Relaxed crystal structures

TaVO4 (C2/m), relaxed in r2SCAN:
{"group": "C2/m", "cell": {"a": 9.296, "b": 6.144, "c": 4.646, "beta": 89.24}, "sites": [["V", "4g", 0, 0.7485, 0], ["Ta", "4i", 0.2451, 0, 0.4908], ["O", "8j", 0.1526, 0.2538, 0.3047], ["O", "4i", 0.3983, 0, 0.1994], ["O", "4i", 0.0988, 0, 0.7975]]}

TaMoO4 (C2/m), relaxed in r2SCAN:
{"group": "C2/m", "cell": {"a": 9.545, "b": 6.012, "c": 4.841, "beta": 91.02}, "sites": [["Mo", "4g", 0, 0.7157, 0], ["Ta", "4i", 0.2482, 0, 0.5416], ["O", "8j", 0.1527, 0.238, 0.3101], ["O", "4i", 0.3901, 0, 0.2363], ["O", "4i", 0.102, 0, 0.811]]}

TaMoO4 (P-1), relaxed in r2SCANh:
{"group": "P-1", "cell": {"a": 4.728, "b": 5.768, "c": 5.078, "alpha": 93.66, "beta": 91.08, "gamma": 88.48}, "sites": [["Mo", "2i", 0.0034, 0.1318, 0.2213], ["Ta", "2i", 0.4942, 0.6604, 0.2614], ["O", "2i", 0.2628, 0.1317, 0.8954], ["O", "2i", 0.7742, 0.1248, 0.5772], ["O", "2i", 0.2853, 0.3828, 0.4111], ["O", "2i", 0.7273, 0.3892, 0.0706]]}

TaMoO4 (P2/c), relaxed in r2SCANh:
{"group": "P2/c", "cell": {"a": 4.752, "b": 5.775, "c": 5.097, "beta": 90.54}, "sites": [["Mo", "2e", 0, 0.1424, 0.25], ["Ta", "2f", 0.5, 0.6614, 0.25], ["O", "4g", 0.244, 0.1269, 0.9064], ["O", "4g", 0.2804, 0.3881, 0.424]]}

Ta2VO6 (Pnnm), relaxed in r2SCAN:
{"group": "Pnnm", "cell": {"a": 14.444, "b": 4.707, "c": 3.069}, "sites": [["V", "2a", 0, 0, 0], ["Ta", "4g", 0.3404, 0.0114, 0], ["O", "4g", 0.1085, 0.2975, 0], ["O", "4g", 0.4325, 0.2844, 0], ["O", "4g", 0.2313, 0.6909, 0]]}

TaTcO4 (P-1), relaxed in r2SCAN:
{"group": "P-1", "cell": {"a": 4.641, "b": 5.746, "c": 5.037, "alpha": 93.9, "beta": 91.75, "gamma": 88.89}, "sites": [["Tc", "2i", 0.0056, 0.1228, 0.2152], ["Ta", "2i", 0.4831, 0.6586, 0.2618], ["O", "2i", 0.2641, 0.131, 0.901], ["O", "2i", 0.7781, 0.1245, 0.5655], ["O", "2i", 0.2785, 0.3798, 0.4052], ["O", "2i", 0.7329, 0.3879, 0.0763]]}

TaTcO4 (P-1), no spin, relaxed in r2SCAN:
{"group": "P-1", "cell": {"a": 4.605, "b": 5.739, "c": 5.043, "alpha": 94.58, "beta": 92.13, "gamma": 88.31}, "sites": [["Tc", "2i", 0.007, 0.1192, 0.2096], ["Ta", "2i", 0.4847, 0.6585, 0.2629], ["O", "2i", 0.2687, 0.1337, 0.8976], ["O", "2i", 0.7809, 0.1224, 0.5608], ["O", "2i", 0.2784, 0.3764, 0.4023], ["O", "2i", 0.7385, 0.3887, 0.0769]]}

FeTaO4 (C2/m), relaxed in r2SCAN:
{"group": "C2/m", "cell": {"a": 12.526, "b": 3.836, "c": 6.667, "beta": 107.52}, "sites": [["Fe", "4i", 0.1964, 0, 0.3049], ["Ta", "4i", 0.1045, 0, 0.7232], ["O", "4i", 0.1372, 0, 0.0088], ["O", "4i", 0.2571, 0, 0.6499], ["O", "4i", 0.0548, 0, 0.369], ["O", "4i", 0.3665, 0, 0.2999]]}

FeTaO4 (C2/m), relaxed in r2SCAN:
{"group": "C2/m", "cell": {"a": 12.48, "b": 3.788, "c": 6.765, "beta": 106.57}, "sites": [["Ta", "4i", 0.1921, 0, 0.2719], ["Fe", "4i", 0.0959, 0, 0.6989], ["O", "4i", 0.1294, 0, -0.0015], ["O", "4i", 0.2724, 0, 0.6522], ["O", "4i", 0.0643, 0, 0.3783], ["O", "4i", 0.3563, 0, 0.2935]]}
